Relaxed surfaces of VAl23S24Te12 (P1)

Miller indices refer to the conventional cell with roughly a = 10.1 Å, b = 15.9 Å, c = 10.2 Å, alpha = 71.4°, beta = 90.0°, gamma = 90.0°. A slab's termination, or an adsorbate's site, needn't be the most stable one. Unless it was free, the lattice is the bulk crystal's, which may come from another functional.

A (100) slab (46 Al, 48 S, 24 Te and 2 V atoms, net moment 6 μB), relaxed in r2SCAN with the first 63 atoms held:
120
Lattice="10.1969 0 0 5.142 15.1063 0 0 0 34.7038" pbc="T T F"
Te 3.5 1.24 12.293
Te 8.606 6.29 12.295
Te 13.704 11.304 12.336
Al 7.637 2.337 13.415
Al 2.551 7.373 13.404
Al 7.662 12.402 13.418
S 7.338 0.043 13.531
S 2.256 5.08 13.502
S 7.365 10.108 13.525
S 9.901 2.57 13.613
S 4.811 7.59 13.637
S 9.923 12.627 13.636
Al 10.19 4.865 13.718
Al 5.104 9.883 13.75
Al 10.22 14.923 13.733
Te 6.044 3.774 14.818
Te 11.153 8.793 14.825
Te 6.076 13.837 14.837
Al 10.206 2.687 15.901
Al 5.092 7.691 15.931
Al 10.206 12.738 15.931
S 9.904 4.976 16.013
S 4.806 9.985 16.043
S 9.937 15.034 16.023
S 2.267 2.459 16.126
Al 2.537 0.161 16.24
S 7.35 7.472 16.154
S 12.463 12.499 16.169
Al 7.642 5.178 16.25
Al 12.741 10.205 16.259
Te 8.601 1.273 17.313
Te 3.501 6.268 17.352
Te 8.603 11.323 17.352
Al 2.543 2.341 18.423
Al 7.634 7.356 18.446
S 2.252 0.06 18.52
S 7.353 5.062 18.545
Al 12.738 12.368 18.464
S 12.436 10.078 18.55
S 4.803 2.554 18.66
S 9.892 7.583 18.662
S 4.799 12.559 18.698
Al 5.092 4.843 18.773
Al 10.175 9.876 18.771
V 5.102 14.885 18.789
Te 11.138 3.746 19.852
Te 6.041 8.774 19.872
Te 11.154 13.818 19.868
Al 5.07 2.646 20.956
Al 10.18 7.685 20.956
Al 5.078 12.696 20.988
S 4.789 4.941 21.067
S 9.89 9.977 21.067
S 15.001 14.988 21.115
S 7.326 2.41 21.192
S 12.439 7.461 21.182
S 7.341 12.481 21.2
Al 7.602 0.115 21.312
Al 2.528 5.167 21.282
Al 7.631 10.19 21.302
Te 3.471 1.214 22.366
Te 8.577 6.264 22.367
Te 13.675 11.278 22.408
Te 8.083 9.886 6.822
S 6.433 5.867 7.426
S 1.634 0.318 7.882
S 12.174 10.062 8.028
Al 7.483 7.788 8.247
Al 10.042 9.524 8.409
S 4.737 2.534 8.601
S 9.751 7.219 8.65
S 4.891 12.238 8.737
V 14.827 14.667 8.684
Al 5.288 4.756 8.825
Al 2.452 2.002 8.887
Al 12.976 11.671 9.226
Te 11.809 14.034 9.303
Te 11.194 3.873 9.742
Te 5.96 8.577 10.192
Al 10.161 7.664 10.816
S 9.852 9.937 10.769
Al 5.136 2.626 10.911
Al 5.232 12.732 10.912
S 4.858 4.947 11.022
S 7.389 2.419 11.102
S 12.452 7.5 11.107
S 7.464 12.494 11.136
S 15.158 14.985 11.082
Al 2.55 5.234 11.228
Al 7.637 10.168 11.212
Al 7.808 0.12 11.27
Al 7.683 2.323 23.504
Al 12.703 7.395 23.494
Al 7.618 12.338 23.477
S 7.342 0.02 23.609
S 2.279 5.069 23.577
S 7.318 10.073 23.605
S 9.917 2.612 23.676
S 9.935 12.597 23.668
Al 10.232 4.891 23.785
Al 10.242 14.909 23.751
S 4.723 7.614 23.95
Al 5.027 9.89 23.896
Te 11.028 8.977 24.528
Te 6.082 3.75 24.947
Te 6.075 13.746 24.958
Al 2.506 0.46 25.694
Al 7.662 5.603 25.785
Al 10.416 12.8 25.856
Al 10.035 2.775 26.019
S 9.865 5.144 26.029
S 4.649 10.311 26.075
S 9.873 15.023 26.067
Al 4.903 7.998 26.316
Al 12.565 9.764 26.465
S 1.957 2.32 26.623
S 7.009 7.386 26.789
Te 8.025 1.744 27.145
S 11.54 11.696 27.274
Te 2.927 7.653 27.885

A (001) slab (46 Al, 48 S, 24 Te and 2 V atoms, net moment 4 μB), relaxed in r2SCAN with the first 72 atoms held:
120
Lattice="10.0722 0 0 0.0537 15.9574 0 0 0 34.6812" pbc="T T F"
Al 3.644 2.256 11.545
Al 3.966 10.204 11.557
Te 7.561 0.875 12.111
Te 0.03 8.862 12.117
S 8.78 4.927 12.152
S 8.89 12.87 12.174
Al 6.486 4.935 12.463
Al 1.114 12.885 12.477
S 6.38 7.201 12.924
S 1.217 15.137 12.937
Al 8.673 7.006 13.161
Al 9.009 14.958 13.17
Te 2.536 5.663 13.718
Te 5.057 13.639 13.727
S 3.851 1.73 13.757
S 3.745 9.69 13.77
Al 6.141 1.727 14.072
Al 1.451 9.693 14.085
S 6.254 3.994 14.53
S 1.344 11.954 14.549
Al 3.959 3.805 14.769
Al 3.639 11.773 14.775
Te 10.075 2.432 15.317
Te 7.568 10.412 15.323
S 8.89 6.485 15.371
S 8.786 14.451 15.383
Al 1.11 6.496 15.68
Al 6.496 14.473 15.682
S 6.352 0.785 16.14
S 1.216 8.758 16.154
Al 8.645 0.581 16.377
Al 8.992 8.563 16.386
Te 5.031 7.213 16.933
Te 2.559 15.197 16.934
S 3.717 3.279 16.977
S 3.87 11.269 16.988
Al 1.421 3.291 17.275
Al 6.164 11.264 17.292
S 1.319 5.554 17.746
S 6.287 13.531 17.748
Al 3.611 5.356 17.989
Al 3.995 13.352 17.989
Te 7.547 4.015 18.543
S 8.878 0.079 18.591
S 8.749 8.026 18.592
Te 10.062 11.947 18.555
Al 1.1 0.107 18.897
Al 6.454 8.047 18.895
S 1.193 2.372 19.35
S 6.355 10.313 19.36
Al 8.973 2.161 19.594
Al 8.642 10.096 19.615
Te 5.045 0.824 20.143
S 3.832 4.84 20.201
Te 2.515 8.78 20.164
S 3.792 12.847 20.2
Al 6.125 4.849 20.507
V 1.465 12.855 20.511
S 6.23 7.115 20.967
S 1.381 15.155 20.973
Al 3.937 6.919 21.21
Al 3.67 14.928 21.198
S 8.751 1.642 21.805
Te 10.073 5.576 21.77
S 8.861 9.584 21.827
Te 7.586 13.547 21.764
Al 6.458 1.65 22.116
Al 1.086 9.599 22.13
S 6.351 3.915 22.577
S 1.189 11.851 22.59
Al 8.644 3.721 22.814
Al 8.98 11.672 22.823
Te 2.251 2.772 6.878
Te 5.01 10.706 7.251
Al 0.521 4.048 8.241
Al 5.083 8.617 8.545
S 8.524 3.487 8.652
Te 7.46 7.524 8.895
S 8.906 11.191 8.942
Al 2.245 1.463 9.014
Te 0.299 15.253 8.967
Al 6.723 11.55 9.111
S 0.835 5.943 9.275
S 6.615 13.73 9.484
Al 8.87 5.289 9.874
Al 8.73 13.19 9.855
S 4.033 0.447 10.051
S 3.945 8.155 10.444
Te 2.574 12.161 10.521
Te 4.946 4.249 10.579
V 2.027 15.58 10.856
S 1.431 2.1 11.029
Al 6.221 8.341 11.038
S 6.21 10.564 11.308
S 3.739 6.408 23.428
S 3.859 14.41 23.415
Al 1.486 6.426 23.699
Al 6.11 14.427 23.686
Te 2.364 2.284 23.764
Te 5.155 10.272 23.776
S 6.239 0.717 24.195
S 1.305 8.668 24.212
Al 3.989 0.436 24.642
Te 7.486 7.439 24.727
Al 3.554 8.399 24.652
Te 0.106 15.379 24.704
S 8.737 3.371 25.07
S 8.864 11.326 25.081
Al 8.984 5.581 25.346
Al 8.66 13.541 25.34
Al 0.935 3.32 25.684
Al 6.594 11.314 25.689
S 6.468 13.623 25.842
S 1.104 5.623 25.851
Al 1.656 0.619 26.392
Al 5.869 8.617 26.417
S 3.879 7.813 26.741
S 3.712 15.806 26.729
S 0.955 2.293 27.605
S 6.548 10.305 27.621

A (110) slab (46 Al, 48 S, 24 Te and 2 V atoms, net moment 6 μB), relaxed in r2SCAN with the first 67 atoms held:
120
Lattice="10.1969 0 0 -5.0266 18.1781 0 0 0 32.4479" pbc="T T F"
Al 0.021 6.083 11.724
S 2.284 6.383 11.662
S 4.855 15.333 11.762
Te 6.072 4.566 12.035
Al 0.037 3.061 12.334
S -0.25 11.87 12.303
S 2.296 2.746 12.395
Al -2.51 11.917 12.618
Te 8.629 1.102 12.726
Al 2.579 8.346 12.852
V 5.158 17.218 13.126
S -2.746 17.602 13.058
S 4.839 8.397 13.165
Te 1.014 15.732 13.434
S -0.265 4.905 13.696
Al 5.134 14.178 13.744
S -2.799 13.881 13.801
Al 7.67 4.941 14.005
Te 3.535 12.21 14.141
Al 2.571 1.375 14.242
Al 5.132 10.243 14.53
S -2.804 10.556 14.468
S 4.832 1.422 14.557
Te 0.984 8.74 14.821
Al 5.12 7.211 15.132
S 4.86 16.014 15.12
S 7.379 6.905 15.196
Al 2.604 16.1 15.414
Te 3.529 5.238 15.526
Al -2.507 12.524 15.65
Al 5.121 3.265 15.92
S 7.381 3.574 15.851
S -0.246 12.591 15.956
Te 0.969 1.754 16.21
Al 5.098 0.226 16.519
S 4.834 9.057 16.495
S 2.327 18.077 16.585
Al 2.573 9.121 16.798
Te -1.527 16.431 16.899
Al 7.662 5.538 17.04
S -0.277 5.606 17.345
Al 0.051 14.448 17.309
S 2.311 14.749 17.266
Te 6.104 12.933 17.626
S 4.817 2.075 17.883
Al 0.038 11.412 17.928
S 2.294 11.081 17.994
Al 2.556 2.144 18.187
Te -1.566 9.447 18.327
Al 2.611 16.723 18.44
S 2.267 7.746 18.635
Al 0.007 7.455 18.706
S 4.874 16.807 18.735
Te 6.069 5.928 19.012
Al 0.011 4.421 19.311
S -0.231 13.272 19.277
S 2.27 4.109 19.376
Al -2.49 13.346 19.586
Te 8.606 2.456 19.699
Al 2.569 9.7 19.832
S 2.256 0.78 20.032
Al -0.007 0.481 20.094
S 4.827 9.73 20.132
Te 1.017 17.141 20.405
S -0.278 6.268 20.674
Al 5.179 15.637 20.704
S -2.759 15.322 20.765
S -0.149 18.134 7.42
Te 4.073 3.544 8.067
S 7.275 5.663 8.476
Al 3.232 1.039 8.591
S 4.218 7.408 8.589
Al 5.826 1.684 8.665
Al -2.298 12.415 8.834
S -0.222 11.322 8.927
S 7.891 2.027 9.02
Te 0.914 0.334 9.205
Al 5.312 5.612 9.364
Al 0.202 16.857 9.365
S 2.333 16.763 9.658
Al 7.826 4.062 9.878
Te -1.471 14.919 9.986
Al 2.759 7.83 10.052
S -0.144 4.259 10.369
Al 0.339 13.046 10.391
S 2.471 13.275 10.379
S 4.582 0.655 10.57
Te 6.198 11.525 10.593
Al -0.049 10.117 10.87
S 2.288 9.761 10.997
Te -1.509 8.048 11.175
Al 2.357 0.758 11.271
Al 2.577 15.278 11.313
Al 7.661 6.288 21.122
Al 2.347 2.752 21.165
Te 3.604 13.683 21.218
S -2.762 11.892 21.316
S 4.56 2.716 21.873
Al 5.518 8.492 21.892
Te 1.042 10.093 21.895
V 5.08 11.488 21.868
S 7.632 8.3 22.032
S 4.956 17.455 22.058
Te 3.601 6.506 22.178
Al -2.748 13.803 22.498
Al 2.722 17.584 22.553
S 7.394 4.844 22.811
Al 2.968 8.911 22.979
Al 0.159 15.916 23.006
Al 5.278 4.614 23.061
Te 0.89 3.163 23.222
S 7.815 1.411 23.502
S 4.832 9.815 23.686
Te 5.06 13.761 23.666
S -0.926 14.144 23.671
Al 3.176 2.351 23.842
Al 5.756 1.631 23.934
S 2.116 15.983 23.935
Te -1.095 18.024 24.388
S 4.82 3.457 25.033
